Relaxed point defects in GeMg6O8 (Fm-3m)

Each is one defect in a periodic cell, named by the atoms that it adds and removes. Nearby atoms may have rearranged, and its site needn't be the most stable one. Unless it was free, the lattice is the bulk crystal's, which may come from another functional.

O in place of one Ge atom (Ge5Mg36O49, charge -5, atomic moments summing to 0.9 μB), loosely relaxed in r2SCAN:
90
Lattice="8.3862 4.1931 -4.1931 4.1931 -8.3862 -4.1931 -4.1931 -4.1931 -8.3862" pbc="T T T"
O 8.388 -7.561 -15.922
Mg 6.616 -8.375 -14.885
Mg 4.195 -10.479 -14.673
O 6.288 -6.264 -14.654
Mg 1.778 -10.693 -12.57
Ge 4.194 -8.409 -12.606
O 2.311 -8.343 -12.564
O 4.2 -6.458 -12.582
Mg 6.297 -6.323 -12.608
O 8.391 -6.086 -12.561
O 6.48 -4.216 -12.588
O 4.189 -2.211 -12.578
O 6.077 -8.369 -12.538
O 4.19 -8.387 -10.655
O 0.019 -4.221 -10.71
O 8.368 -4.197 -10.68
Mg 5.98 0.003 -10.655
Mg 4.195 -2.135 -10.585
O 2.102 -10.455 -10.463
Mg 2.094 -8.409 -10.518
Mg -0.028 -6.279 -10.467
O 2.095 -6.296 -10.498
Mg 4.195 -6.31 -10.505
O 6.295 -6.302 -10.492
Mg 8.416 -6.273 -10.476
Mg 2.097 -4.195 -10.512
Mg 6.293 -4.19 -10.51
O 2.077 -2.153 -10.505
O 6.302 -2.147 -10.497
Mg 0.001 -10.409 -10.433
O -0.002 -8.358 -10.283
O 4.194 -4.241 -10.32
O 4.188 -0.309 -9.884
Ge 0.001 -8.369 -8.372
O 1.909 -8.393 -8.412
O 0.023 -6.484 -8.39
O 8.37 -6.513 -8.415
Mg 2.098 -6.315 -8.384
Mg 6.293 -6.32 -8.389
Mg -2.184 -6.201 -8.392
O 4.196 -6.125 -8.433
O -1.871 -4.24 -8.427
O 2.272 -4.223 -8.418
Ge 4.194 -4.217 -8.41
O 6.117 -4.228 -8.416
O 10.26 -4.233 -8.434
O 4.193 -2.358 -8.369
Mg 2.149 -2.048 -8.445
Mg 6.24 -2.044 -8.439
O 0.051 -1.908 -8.397
O 8.337 -1.908 -8.401
O 6.498 0.013 -8.356
O 4.193 -4.181 -6.549
O 8.39 -0.026 -6.478
O 4.199 -8.382 -6.403
Mg -0.033 -2.179 -6.363
Mg 8.423 -2.17 -6.373
Mg 4.194 -6.388 -6.32
Mg 0 -6.273 -6.275
O 2.086 -6.3 -6.341
O 6.311 -6.308 -6.346
O 2.113 -2.105 -6.306
Mg 4.195 -2.118 -6.31
O 6.277 -2.109 -6.302
Mg 2.087 -0.021 -6.302
Mg 6.337 0.008 -6.287
Mg 10.451 0.002 -6.302
O 6.28 2.075 -6.313
Mg 2.186 -8.39 -6.202
Mg 2.144 -4.242 -6.236
Mg 6.24 -4.247 -6.244
O 0.049 -4.207 -6.106
O 8.336 -4.203 -6.104
O 4.198 -0.021 -6.137
O 4.199 -5.703 -4.485
Mg 2.398 -6.463 -4.193
Ge 0.002 -4.202 -4.209
O 1.891 -4.161 -4.18
O -0.003 -2.278 -4.22
Mg -2.065 -2.109 -4.197
Mg 2.05 -2.093 -4.189
Mg 6.303 -2.108 -4.218
O 4.19 -1.939 -4.215
O 2.289 -0.026 -4.237
Ge 4.195 -0.017 -4.215
O 6.1 -0.043 -4.219
Mg 6.375 2.192 -4.209
O 2.108 -2.114 -2.122
Mg 0 -1.992 -1.994
Mg 2.013 -0.012 -2.002

Mg in place of one O atom (Ge6Mg37O47, charge +2), loosely relaxed in r2SCAN:
90
Lattice="8.3862 4.1931 -4.1931 4.1931 -8.3862 -4.1931 -4.1931 -4.1931 -8.3862" pbc="T T T"
Mg 6.29 -8.384 -14.704
O 6.259 -6.288 -14.678
Mg 8.345 -6.294 -14.677
Mg 1.984 -10.372 -12.582
O 2.273 -8.382 -12.583
Ge 4.174 -8.362 -12.583
O 6.063 -8.407 -12.583
O 4.172 -6.464 -12.581
Mg 6.268 -6.298 -12.585
Mg 10.449 -6.282 -12.57
O 8.362 -6.113 -12.579
O 6.463 -4.197 -12.575
Ge 8.359 -4.219 -12.581
Mg 6.18 -2.209 -12.583
O 4.172 -1.968 -12.581
O 4.164 -8.407 -10.685
O 8.363 -4.175 -10.686
O 4.171 0 -10.615
O 2.058 -10.485 -10.491
Mg 2.066 -8.379 -10.481
Mg 6.272 -8.385 -10.489
Mg -0.037 -6.324 -10.521
O 2.073 -6.291 -10.485
Mg 4.172 -6.294 -10.495
O 6.265 -6.293 -10.484
Mg 8.367 -6.295 -10.488
O -0.047 -4.194 -10.503
Mg 2.125 -4.19 -10.539
Mg 6.264 -4.203 -10.474
Mg 10.483 -4.195 -10.458
O 2.071 -2.1 -10.483
Mg 4.16 -2.089 -10.493
O 6.256 -2.092 -10.49
Mg 8.359 -2.137 -10.446
Mg 6.178 0.001 -10.373
O -0.032 -8.362 -10.283
O 4.157 -4.195 -10.281
O 1.866 -8.369 -8.39
O 8.362 -6.491 -8.37
O -0.046 -6.305 -8.389
Mg 2.125 -6.344 -8.385
Mg 6.265 -6.279 -8.398
O 4.158 -6.088 -8.391
Ge -4.077 -4.194 -8.388
Mg 0.071 -4.193 -8.388
O 2.13 -4.193 -8.388
Ge 4.188 -4.193 -8.387
O 6.092 -4.195 -8.388
O 10.725 -4.193 -8.389
O 4.157 -2.299 -8.387
O -0.048 -2.078 -8.388
Mg 6.263 -2.109 -8.378
Mg 10.482 -2.124 -8.386
Mg 2.125 -2.042 -8.392
O 8.362 -1.895 -8.408
O 6.464 -0.006 -8.386
Ge 8.36 0 -8.361
O 4.158 -4.191 -6.492
O 8.361 -0.003 -6.466
O 2.07 -6.287 -6.295
Mg 4.159 -6.298 -6.285
O 6.254 -6.295 -6.288
Mg 8.36 -6.252 -6.331
O -0.046 -4.193 -6.275
Mg 6.264 -4.184 -6.303
Mg -0.037 -2.06 -6.256
O 2.072 -2.097 -6.291
Mg 4.172 -2.088 -6.289
O 6.264 -2.097 -6.289
Mg 8.367 -2.094 -6.287
Mg 6.268 0.003 -6.285
Mg 10.448 -0.013 -6.299
O 6.259 2.096 -6.294
Mg 8.345 2.094 -6.287
O 4.171 -8.388 -6.167
Mg 2.126 -4.196 -6.237
O 8.361 -4.213 -6.092
O 4.172 -0.002 -6.115
O 4.17 -6.416 -4.194
O 1.867 -4.192 -4.213
O -0.032 -2.298 -4.219
Mg 2.066 -2.101 -4.203
Mg 6.272 -2.094 -4.196
O 4.165 -1.898 -4.175
O 2.272 0.001 -4.202
Ge 4.173 0 -4.217
O 6.063 0.001 -4.175
Mg 6.291 2.122 -4.199
Mg 1.986 0 -2.211
O 2.058 -2.091 -2.097

Mg in place of one O atom (Ge6Mg37O47, charge +4), loosely relaxed in r2SCAN:
90
Lattice="8.3862 4.1931 -4.1931 4.1931 -8.3862 -4.1931 -4.1931 -4.1931 -8.3862" pbc="T T T"
Mg 6.294 -8.322 -14.707
O 6.135 -6.292 -14.674
Mg 6.295 -4.261 -14.64
Mg 2.125 -10.525 -12.784
Ge 4.207 -8.402 -12.564
O 6.247 -8.398 -12.568
Mg 6.293 -6.258 -12.644
Mg 2.152 -6.231 -12.573
O 6.53 -4.237 -12.614
Mg 6.319 -2.146 -12.594
O 4.244 -1.878 -12.555
Ge 0.031 -12.523 -12.512
O 2.136 -8.45 -12.515
O 4.179 -6.534 -12.546
O 8.451 -6.223 -12.494
O 4.161 -8.443 -10.667
O 0.012 -4.2 -10.684
O 8.438 -4.217 -10.702
Mg 6.297 -8.363 -10.455
O 6.292 -6.297 -10.484
O 2.133 -6.22 -10.474
Mg 4.225 -6.245 -10.476
Mg 2.113 -4.174 -10.478
Mg 6.33 -4.219 -10.507
Mg 4.207 -2.166 -10.546
O 6.337 -2.17 -10.495
Mg 8.426 -2.164 -10.507
O 2.098 -2.095 -10.476
Mg 6.33 -0.211 -10.53
O 4.259 -0.084 -10.549
O 0.059 -8.3 -10.41
Mg 2.123 -8.181 -10.441
Mg 0.005 -6.217 -10.413
Mg 8.401 -6.226 -10.412
Mg 10.512 -4.178 -10.433
O 4.216 -4.174 -10.284
O 1.939 -8.46 -8.462
Mg 4.219 0.114 -8.501
O 6.336 0.064 -8.451
Ge 0.03 -8.452 -8.444
O 0.037 -6.512 -8.393
O 8.41 -6.486 -8.404
Mg 2.104 -6.267 -8.377
Mg 6.308 -6.294 -8.406
O 4.205 -6.091 -8.381
O 2.334 -4.159 -8.357
Ge 4.217 -4.193 -8.391
O 6.099 -4.181 -8.374
O 4.233 -2.157 -8.38
Mg 6.352 -2.157 -8.398
Mg 2.103 -2.125 -8.41
O 8.379 -1.852 -8.423
O 10.723 -4.158 -8.343
O -2.253 -4.117 -8.313
Mg 10.486 -2.131 -8.319
O -0.032 -1.912 -8.329
Mg 6.33 2.143 -8.177
O 8.38 0.036 -6.534
Mg 4.197 -6.36 -6.364
O 6.325 -6.3 -6.359
O 2.105 -6.292 -6.299
Mg 2.102 -4.217 -6.322
O 4.23 -4.188 -6.348
Mg 6.346 -4.199 -6.348
Mg 0.22 -2.097 -6.289
O 2.163 -2.095 -6.291
Mg 4.23 -2.095 -6.292
O 6.324 -2.095 -6.291
Mg 8.373 -2.096 -6.29
O 4.232 -0.007 -6.23
Mg 6.353 0.012 -6.23
O 6.338 2.108 -6.217
Mg 8.426 2.12 -6.222
O 4.231 -8.378 -6.066
O -0.024 -4.137 -6.108
O 8.373 -4.228 -6.046
O 4.252 -6.363 -4.282
Ge 0.015 -4.177 -4.21
O 2.058 -4.182 -4.204
O -0.023 -2.279 -4.249
Mg 2.102 -2.065 -4.169
O 4.229 -2.033 -4.2
O 2.337 -0.029 -4.228
Ge 4.222 0.007 -4.194
O 6.103 -0.013 -4.205
Mg 6.33 2.12 -4.168
Mg 4.21 -4.306 -4.08
O 2.105 -2.088 -2.094
Mg 2.104 -0.011 -2.12
Mg 4.225 2.088 -2.141

Mg in place of one O atom (Ge6Mg37O47, charge -2), relaxed in r2SCAN:
90
Lattice="8.3862 4.1931 -4.1931 4.1931 -8.3862 -4.1931 -4.1931 -4.1931 -8.3862" pbc="T T T"
Mg 6.275 -8.41 -14.687
O 6.296 -6.324 -14.703
Mg 8.379 -6.321 -14.7
O 1.909 -8.387 -12.655
Mg 2.126 -10.48 -12.62
Ge 4.177 -8.428 -12.631
O 6.321 -8.404 -12.636
O 4.175 -6.303 -12.62
Mg 6.256 -6.322 -12.621
O 8.403 -6.102 -12.595
O 6.482 -4.218 -12.598
Mg 6.276 -2.14 -12.607
O 4.169 -1.934 -12.626
O -0.028 -4.231 -10.707
O 8.373 -4.217 -10.684
O 4.178 -0.041 -10.715
Mg 2.101 -8.391 -10.598
Mg 6.243 -8.402 -10.563
Mg 4.172 -6.289 -10.587
Mg -0.023 -6.347 -10.542
O 2.057 -6.295 -10.514
O 6.29 -6.287 -10.507
Mg 8.366 -6.337 -10.528
Mg 2.065 -4.222 -10.524
Mg 6.271 -4.219 -10.522
O 6.25 -2.152 -10.521
O 2.095 -2.138 -10.541
Mg 4.17 -2.111 -10.494
Mg 8.359 -2.11 -10.504
Mg 6.299 -0.054 -10.501
Mg 10.407 -4.214 -10.444
O 0.017 -8.416 -10.291
O 4.174 -4.24 -10.319
O 4.194 -8.285 -10.217
O 0.004 -2.271 -8.498
Ge 0.002 -8.409 -8.407
O 1.982 -8.362 -8.356
O -0.015 -6.513 -8.422
O 8.36 -6.49 -8.41
Mg 2.009 -6.253 -8.406
Mg 6.324 -6.251 -8.405
O 4.172 -6.22 -8.359
O -2.328 -4.246 -8.441
O 2.282 -4.248 -8.437
Ge 4.165 -4.219 -8.415
O 6.068 -4.23 -8.419
O 10.658 -4.228 -8.425
O 4.152 -2.331 -8.422
Mg 2.042 -2.126 -8.428
Mg 6.251 -2.107 -8.403
O 8.356 -2.056 -8.413
Mg 10.458 -2.096 -8.394
O 6.161 -0.073 -8.396
Ge 8.354 -0.055 -8.43
Mg 6.298 1.999 -8.392
Mg 4.168 -8.308 -8.31
O 4.153 -4.21 -6.533
O -0.024 -4.303 -6.443
Mg -0.021 -2.179 -6.379
O 2.081 -6.323 -6.305
O 6.263 -6.304 -6.322
Mg 2.031 -4.223 -6.298
Mg 6.263 -4.197 -6.287
O 2.055 -2.123 -6.317
Mg 4.145 -2.119 -6.32
O 6.237 -2.124 -6.323
Mg 8.363 -2.1 -6.292
Mg 6.278 -0.048 -6.324
O 8.364 -0.045 -6.279
Mg 10.451 -0.045 -6.328
Mg 8.37 1.989 -6.292
O 6.251 2.069 -6.292
O 4.17 -8.359 -6.22
Mg 4.171 -6.211 -6.213
O 8.373 -4.219 -6.247
O 4.125 -0.018 -6.103
O 4.179 -6.533 -4.215
O 2.186 -4.254 -4.209
Mg 2.051 -2.192 -4.21
Mg 6.266 -2.139 -4.243
O 4.123 -1.904 -4.227
O 2.174 0.029 -4.171
Ge 4.151 -0.02 -4.216
O 6.055 -0.022 -4.219
Mg 6.269 2.054 -4.222
Ge 8.369 4.164 -4.217
O -0.013 -1.829 -4.101
O 2.095 -2.127 -2.1
Mg 2.139 -0.022 -2.062
Mg 4.183 2.073 -2.108

Mg in place of one O atom (Ge6Mg37O47, charge -4), loosely relaxed in r2SCAN:
90
Lattice="8.3862 4.1931 -4.1931 4.1931 -8.3862 -4.1931 -4.1931 -4.1931 -8.3862" pbc="T T T"
Mg 6.261 -8.413 -14.699
O 6.257 -6.338 -14.719
Mg 8.339 -6.311 -14.689
O 1.87 -8.372 -12.66
Mg 2.129 -10.463 -12.599
Ge 4.153 -8.442 -12.61
O 6.251 -8.442 -12.642
O 4.165 -6.377 -12.605
O 8.319 -6.36 -12.627
Mg 6.266 -6.331 -12.623
O 6.349 -4.218 -12.594
Ge 8.338 -4.238 -12.622
O 4.167 -1.926 -12.637
O -0.017 -4.225 -10.72
O 4.156 -0.046 -10.729
Mg 6.298 -8.392 -10.585
Mg 4.192 -6.288 -10.572
O -0.067 -8.419 -10.471
Mg 2.073 -8.389 -10.54
Mg -0.038 -6.351 -10.502
O 2.069 -6.3 -10.525
O 6.289 -6.289 -10.502
Mg 8.363 -6.277 -10.549
Mg 2.062 -4.235 -10.515
Mg 6.315 -4.213 -10.506
Mg 10.352 -4.205 -10.518
Mg -0.004 -2.124 -10.481
O 2.097 -2.145 -10.548
Mg 4.172 -2.117 -10.51
O 6.231 -2.139 -10.519
Mg 8.34 -2.149 -10.528
Mg 6.277 -0.05 -10.487
O 4.305 -8.278 -10.282
O 4.177 -4.239 -10.319
O 8.318 -4.231 -10.268
O -0.073 -6.198 -8.463
O 0.022 -2.355 -8.488
O 2.354 -8.317 -8.372
O 8.382 -6.505 -8.396
Mg -2.094 -6.324 -8.419
Mg 1.965 -6.308 -8.41
O 4.233 -6.19 -8.367
Mg 6.366 -6.22 -8.41
O 2.291 -4.268 -8.435
O -2.336 -4.219 -8.418
Ge 4.166 -4.23 -8.411
O 6.054 -4.208 -8.389
O 10.667 -4.228 -8.446
O 4.141 -2.336 -8.424
Mg 2.037 -2.147 -8.431
Mg 6.255 -2.11 -8.412
Mg 10.427 -2.11 -8.411
O 8.343 -2.014 -8.394
O 6.103 -0.102 -8.416
Ge 8.327 -0.04 -8.431
Mg 6.263 2.04 -8.411
Mg 4.271 -8.307 -8.346
O 4.147 -4.217 -6.521
Mg 0.004 -2.144 -6.352
Mg 6.281 -0.04 -6.35
O 2.073 -6.314 -6.311
O 6.277 -6.299 -6.313
O -0.022 -4.276 -6.325
Mg 2.024 -4.237 -6.315
Mg 6.263 -4.198 -6.279
O 8.366 -4.224 -6.27
O 2.089 -2.128 -6.331
Mg 4.156 -2.124 -6.326
O 6.231 -2.126 -6.319
Mg 8.354 -2.093 -6.287
Mg 10.426 -0.046 -6.322
Mg 8.378 1.985 -6.326
O 6.264 2.068 -6.324
O 4.22 -8.36 -6.207
Mg 4.166 -6.232 -6.228
O 8.349 -0.055 -6.181
O 4.142 -0.017 -6.1
O 4.166 -6.523 -4.222
O 2.111 -4.26 -4.248
Mg 2.086 -2.207 -4.213
Mg 6.251 -2.151 -4.233
O 4.128 -1.9 -4.23
O 0.101 -1.829 -4.158
Ge 4.163 -0.015 -4.217
O 6.066 -0.027 -4.22
O 2.2 0.05 -4.167
Mg 6.272 2.068 -4.248
Ge 8.364 4.171 -4.234
O 2.081 -2.118 -2.117
Mg 2.161 -0.023 -2.037

Mg in place of one O atom (Ge6Mg37O47, charge +3, atomic moments summing to 0.4 μB), loosely relaxed in r2SCAN:
90
Lattice="8.3862 4.1931 -4.1931 4.1931 -8.3862 -4.1931 -4.1931 -4.1931 -8.3862" pbc="T T T"
Mg 6.247 -8.386 -14.678
O 6.27 -6.297 -14.689
Mg 8.353 -6.286 -14.667
Mg 2.008 -10.335 -12.582
O 2.267 -8.371 -12.582
Ge 4.17 -8.354 -12.584
O 6.063 -8.412 -12.587
O 4.176 -6.463 -12.58
Mg 6.267 -6.301 -12.581
Mg 10.453 -6.28 -12.567
O 8.368 -6.121 -12.586
O 6.465 -4.21 -12.583
Ge 8.364 -4.227 -12.583
Mg 6.2 -2.247 -12.583
O 4.194 -1.896 -12.58
O 4.166 -8.411 -10.692
O 8.356 -4.173 -10.692
O 4.195 -0.002 -10.686
O 2.058 -10.501 -10.505
Mg 2.074 -8.372 -10.481
Mg 6.275 -8.385 -10.492
Mg -0.026 -6.322 -10.521
O 2.079 -6.29 -10.483
Mg 4.181 -6.292 -10.495
O 6.27 -6.294 -10.487
Mg 8.362 -6.303 -10.495
O -0.048 -4.194 -10.492
Mg 2.135 -4.196 -10.537
Mg 6.268 -4.211 -10.471
Mg 10.439 -4.194 -10.484
O 2.082 -2.093 -10.489
Mg 4.169 -2.104 -10.478
O 6.255 -2.075 -10.507
Mg 8.357 -2.13 -10.452
O -0.028 -8.366 -10.285
O 4.166 -4.193 -10.287
Mg 6.2 0.001 -10.335
O 1.874 -8.37 -8.392
O 8.354 -6.493 -8.366
O -0.045 -6.304 -8.39
Mg 2.135 -6.343 -8.391
Mg 6.269 -6.275 -8.405
O 4.165 -6.094 -8.39
Mg 0.122 -4.194 -8.388
O 2.149 -4.195 -8.387
Ge 4.197 -4.193 -8.388
O 6.101 -4.193 -8.389
O 10.607 -4.192 -8.39
Ge 12.463 -4.195 -8.387
O 4.166 -2.295 -8.389
O -0.047 -2.09 -8.388
Mg 6.268 -2.111 -8.371
Mg 10.439 -2.098 -8.388
Mg 2.135 -2.045 -8.386
O 8.356 -1.89 -8.409
O 6.465 0.001 -8.372
Ge 8.363 0.001 -8.355
O 4.165 -4.193 -6.487
O 8.368 0.004 -6.461
O 2.082 -6.294 -6.288
Mg 4.169 -6.283 -6.299
O 6.252 -6.312 -6.27
Mg 8.357 -6.258 -6.325
O -0.045 -4.193 -6.278
Mg 6.268 -4.177 -6.307
Mg -0.026 -2.062 -6.26
O 2.08 -2.099 -6.292
Mg 4.181 -2.087 -6.29
O 6.27 -2.095 -6.288
Mg 8.362 -2.087 -6.279
Mg 6.267 -0.001 -6.281
Mg 10.453 -0.015 -6.302
O 6.27 2.107 -6.285
Mg 8.353 2.085 -6.296
Mg 2.135 -4.192 -6.239
O 4.193 -8.387 -6.091
O 8.354 -4.216 -6.09
O 4.177 -0.001 -6.119
O 4.193 -6.49 -4.195
O 1.874 -4.19 -4.212
O -0.028 -2.297 -4.216
Mg 2.074 -2.102 -4.21
Mg 6.275 -2.09 -4.197
O 4.166 -1.891 -4.172
O 2.266 0 -4.21
Ge 4.17 0.002 -4.227
O 6.063 0.005 -4.17
Mg 6.246 2.096 -4.196
Mg 2.007 0 -2.247
O 2.058 -2.077 -2.081

Mg in place of one O atom (Ge6Mg37O47, charge +1, atomic moments summing to 0.6 μB), relaxed in r2SCAN:
90
Lattice="8.3862 4.1931 -4.1931 4.1931 -8.3862 -4.1931 -4.1931 -4.1931 -8.3862" pbc="T T T"
Mg 6.3 -8.381 -14.695
O 6.249 -6.284 -14.671
Mg 8.34 -6.3 -14.684
Mg 1.987 -10.413 -12.581
O 2.276 -8.388 -12.584
Ge 4.178 -8.377 -12.581
O 6.068 -8.392 -12.572
O 4.171 -6.472 -12.58
Mg 6.272 -6.294 -12.585
Mg 10.447 -6.286 -12.572
O 8.359 -6.1 -12.575
O 6.464 -4.19 -12.575
Ge 8.363 -4.202 -12.58
Mg 6.181 -2.17 -12.583
O 4.145 -2.064 -12.582
O 4.165 -8.399 -10.675
O 8.365 -4.18 -10.676
O -0.012 -4.195 -10.563
O 2.06 -10.481 -10.486
Mg 2.061 -8.386 -10.486
Mg 6.272 -8.382 -10.482
Mg -0.035 -6.328 -10.522
O 2.077 -6.295 -10.49
Mg 4.173 -6.294 -10.493
O 6.263 -6.29 -10.48
Mg 8.367 -6.29 -10.486
Mg 2.128 -4.189 -10.544
Mg 6.262 -4.198 -10.48
Mg 10.492 -4.198 -10.468
O 2.062 -2.101 -10.481
Mg 4.154 -2.079 -10.503
O 6.255 -2.099 -10.483
O 4.145 0.001 -10.518
Mg 8.359 -2.139 -10.443
Mg 6.181 0.001 -10.412
O -0.033 -8.366 -10.285
O 4.156 -4.197 -10.28
O 1.872 -8.379 -8.396
O 8.364 -6.487 -8.378
O -0.011 -6.36 -8.388
Mg 2.128 -6.347 -8.384
Mg 6.262 -6.283 -8.392
O 4.157 -6.085 -8.393
Ge -4.08 -4.193 -8.389
Mg 0.023 -4.195 -8.387
O 2.119 -4.192 -8.39
Ge 4.183 -4.193 -8.389
O 6.089 -4.194 -8.388
O 10.716 -4.193 -8.389
O 4.156 -2.302 -8.384
Mg 6.262 -2.102 -8.384
Mg 10.492 -2.114 -8.384
O -0.011 -2.019 -8.387
Mg 2.129 -2.038 -8.393
O 8.365 -1.906 -8.402
O 6.463 -0.007 -8.392
Ge 8.362 -0.003 -8.38
O 4.157 -4.189 -6.496
O 8.359 -0.007 -6.482
O 4.143 -8.389 -6.267
O 2.063 -6.286 -6.297
Mg 4.152 -6.308 -6.274
O 6.256 -6.288 -6.294
Mg 8.361 -6.248 -6.334
Mg 6.262 -4.19 -6.298
Mg -0.035 -2.06 -6.254
O 2.077 -2.092 -6.287
Mg 4.173 -2.089 -6.287
O 6.263 -2.102 -6.292
Mg 8.367 -2.096 -6.292
Mg 6.272 0.003 -6.288
Mg 10.447 -0.009 -6.296
O 6.249 2.089 -6.299
Mg 8.34 2.102 -6.282
O -0.01 -4.194 -6.221
Mg 2.128 -4.198 -6.234
O 8.364 -4.204 -6.096
O 4.171 -0.002 -6.109
O 4.144 -6.315 -4.193
O 1.872 -4.186 -4.202
O -0.033 -2.297 -4.216
Mg 2.06 -2.096 -4.196
Mg 6.272 -2.1 -4.2
O 4.165 -1.908 -4.183
O 2.276 0.002 -4.194
Ge 4.178 -0.002 -4.204
O 6.069 -0.01 -4.19
Mg 6.3 2.113 -4.201
Mg 1.986 -0.001 -2.169
O 2.061 -2.095 -2.101

Mg in place of one O atom (Ge6Mg37O47, charge -1, atomic moments summing to 0.9 μB), loosely relaxed in r2SCAN:
90
Lattice="8.3862 4.1931 -4.1931 4.1931 -8.3862 -4.1931 -4.1931 -4.1931 -8.3862" pbc="T T T"
Mg 6.28 -8.412 -14.682
O 6.293 -6.312 -14.713
Mg 8.375 -6.318 -14.7
O 1.939 -8.391 -12.657
Mg 2.116 -10.48 -12.623
Ge 4.171 -8.42 -12.644
O 6.348 -8.404 -12.644
O 4.173 -6.266 -12.633
Mg 6.255 -6.327 -12.621
O 8.4 -6.101 -12.592
O 6.476 -4.212 -12.599
Ge 8.38 -4.213 -12.595
Mg 6.273 -2.139 -12.605
O 4.168 -1.938 -12.627
O -0.026 -4.235 -10.709
O 8.368 -4.215 -10.68
O 4.182 -0.041 -10.715
Mg 2.09 -8.389 -10.596
Mg 6.253 -8.401 -10.58
Mg 4.171 -6.301 -10.587
Mg -0.018 -6.335 -10.533
O 2.06 -6.301 -10.513
O 6.283 -6.295 -10.508
Mg 8.356 -6.333 -10.519
Mg 2.07 -4.224 -10.523
Mg 6.261 -4.224 -10.523
O 2.091 -2.138 -10.538
Mg 4.166 -2.118 -10.497
O 6.259 -2.138 -10.516
Mg 8.358 -2.117 -10.503
Mg 6.283 -0.038 -10.511
Mg 10.402 -4.215 -10.444
O 0.006 -8.407 -10.291
O 4.173 -4.24 -10.313
O 4.184 -8.327 -10.214
O -0.005 -2.263 -8.475
O 1.983 -8.375 -8.354
O -0.009 -6.501 -8.409
O 8.352 -6.5 -8.41
Mg 2.027 -6.264 -8.411
Mg 6.315 -6.263 -8.406
O 4.171 -6.23 -8.36
O -2.326 -4.245 -8.437
O 2.277 -4.246 -8.427
Ge 4.166 -4.221 -8.414
O 6.069 -4.233 -8.416
O 10.657 -4.229 -8.426
O 4.166 -2.326 -8.422
Mg 2.051 -2.113 -8.431
Mg 6.253 -2.123 -8.406
Mg 10.459 -2.112 -8.397
O 8.359 -1.995 -8.412
O 6.321 -0.052 -8.402
Ge 8.359 -0.071 -8.415
Mg 6.274 2.024 -8.394
Mg 4.173 -8.355 -8.313
O 4.15 -4.214 -6.525
Mg -0.016 -2.126 -6.375
O 8.364 -0.033 -6.405
O 2.071 -6.314 -6.301
O 6.261 -6.312 -6.321
O -0.025 -4.259 -6.252
Mg 2.046 -4.21 -6.316
Mg 6.261 -4.203 -6.293
O 8.37 -4.22 -6.252
O 2.064 -2.122 -6.319
Mg 4.153 -2.118 -6.325
O 6.244 -2.117 -6.333
Mg 8.364 -2.112 -6.29
Mg 6.267 -0.043 -6.311
Mg 10.459 -0.038 -6.312
Mg 8.366 2.005 -6.285
O 6.25 2.066 -6.295
O 4.169 -8.385 -6.24
Mg 4.172 -6.226 -6.232
O 4.136 -0.021 -6.109
O 4.169 -6.531 -4.226
O 2.023 -4.235 -4.214
Mg 2.07 -2.165 -4.216
Mg 6.271 -2.135 -4.243
O 4.127 -1.914 -4.228
O 2.164 0.006 -4.173
Ge 4.156 -0.025 -4.218
O 6.06 -0.023 -4.223
Mg 6.26 2.056 -4.216
Ge 8.367 4.161 -4.216
O -0.018 -1.938 -4.134
O 2.09 -2.129 -2.102
Mg 2.145 -0.021 -2.061
Mg 4.181 2.067 -2.102

Mg in place of one O atom (Ge6Mg37O47, charge -3, atomic moments summing to 0.9 μB), relaxed in r2SCAN:
90
Lattice="8.3862 4.1931 -4.1931 4.1931 -8.3862 -4.1931 -4.1931 -4.1931 -8.3862" pbc="T T T"
Mg 6.266 -8.41 -14.694
O 6.273 -6.33 -14.712
Mg 8.357 -6.314 -14.695
O 1.901 -8.38 -12.653
Mg 2.127 -10.474 -12.608
Ge 4.16 -8.434 -12.623
O 6.297 -8.424 -12.641
O 4.168 -6.341 -12.611
Mg 6.259 -6.334 -12.623
O 8.352 -6.229 -12.609
O 6.41 -4.216 -12.594
Ge 8.33 -4.226 -12.615
Mg 6.276 -2.129 -12.608
O 4.167 -1.929 -12.629
O -0.024 -4.229 -10.713
O 4.165 -0.041 -10.724
Mg 2.089 -8.389 -10.555
Mg 6.272 -8.398 -10.577
Mg 4.182 -6.291 -10.578
Mg -0.03 -6.349 -10.522
O 2.063 -6.297 -10.518
O 6.288 -6.289 -10.505
Mg 8.364 -6.309 -10.538
Mg 2.063 -4.228 -10.518
Mg 6.285 -4.215 -10.509
O 8.336 -4.224 -10.496
Mg 10.389 -4.209 -10.49
O 2.095 -2.141 -10.543
Mg 4.168 -2.112 -10.5
O 6.237 -2.142 -10.518
Mg 8.349 -2.128 -10.516
Mg 6.285 -0.046 -10.49
O -0.035 -8.417 -10.392
O 4.256 -8.286 -10.257
O 4.175 -4.239 -10.319
O 0.01 -2.317 -8.492
O 2.236 -8.339 -8.359
O 8.368 -6.497 -8.403
O -0.053 -6.366 -8.439
Mg 1.996 -6.293 -8.406
O 4.206 -6.203 -8.364
Mg 6.341 -6.238 -8.407
O 2.286 -4.262 -8.435
O -2.33 -4.232 -8.427
Ge 4.166 -4.227 -8.411
O 6.063 -4.218 -8.405
O 10.66 -4.228 -8.439
O 4.147 -2.335 -8.423
Mg 2.039 -2.135 -8.429
Mg 6.251 -2.103 -8.407
Mg 10.442 -2.103 -8.405
O 8.348 -2.045 -8.407
O 6.131 -0.076 -8.406
Ge 8.34 -0.051 -8.432
Mg 6.286 2.035 -8.399
Mg 4.218 -8.315 -8.332
O 4.152 -4.213 -6.525
O -0.023 -4.287 -6.377
Mg -0.006 -2.158 -6.366
O 2.077 -6.316 -6.307
O 6.27 -6.302 -6.317
Mg 2.03 -4.23 -6.308
Mg 6.264 -4.197 -6.283
O 8.367 -4.222 -6.262
O 2.074 -2.126 -6.325
Mg 4.151 -2.121 -6.323
O 6.234 -2.124 -6.32
Mg 8.357 -2.095 -6.291
Mg 6.28 -0.041 -6.336
Mg 10.435 -0.045 -6.333
Mg 8.375 1.987 -6.307
O 6.258 2.068 -6.305
O 4.199 -8.361 -6.212
Mg 4.169 -6.222 -6.221
O 8.357 -0.047 -6.222
O 4.134 -0.017 -6.101
O 4.173 -6.527 -4.218
O 2.149 -4.256 -4.232
Mg 2.071 -2.199 -4.213
Mg 6.259 -2.143 -4.236
O 4.127 -1.903 -4.228
O 2.187 0.037 -4.169
Ge 4.158 -0.019 -4.217
O 6.06 -0.024 -4.218
Mg 6.27 2.061 -4.234
Ge 8.366 4.169 -4.227
O 0.05 -1.843 -4.133
O 2.088 -2.122 -2.108
Mg 4.185 2.071 -2.1
Mg 2.147 -0.022 -2.049
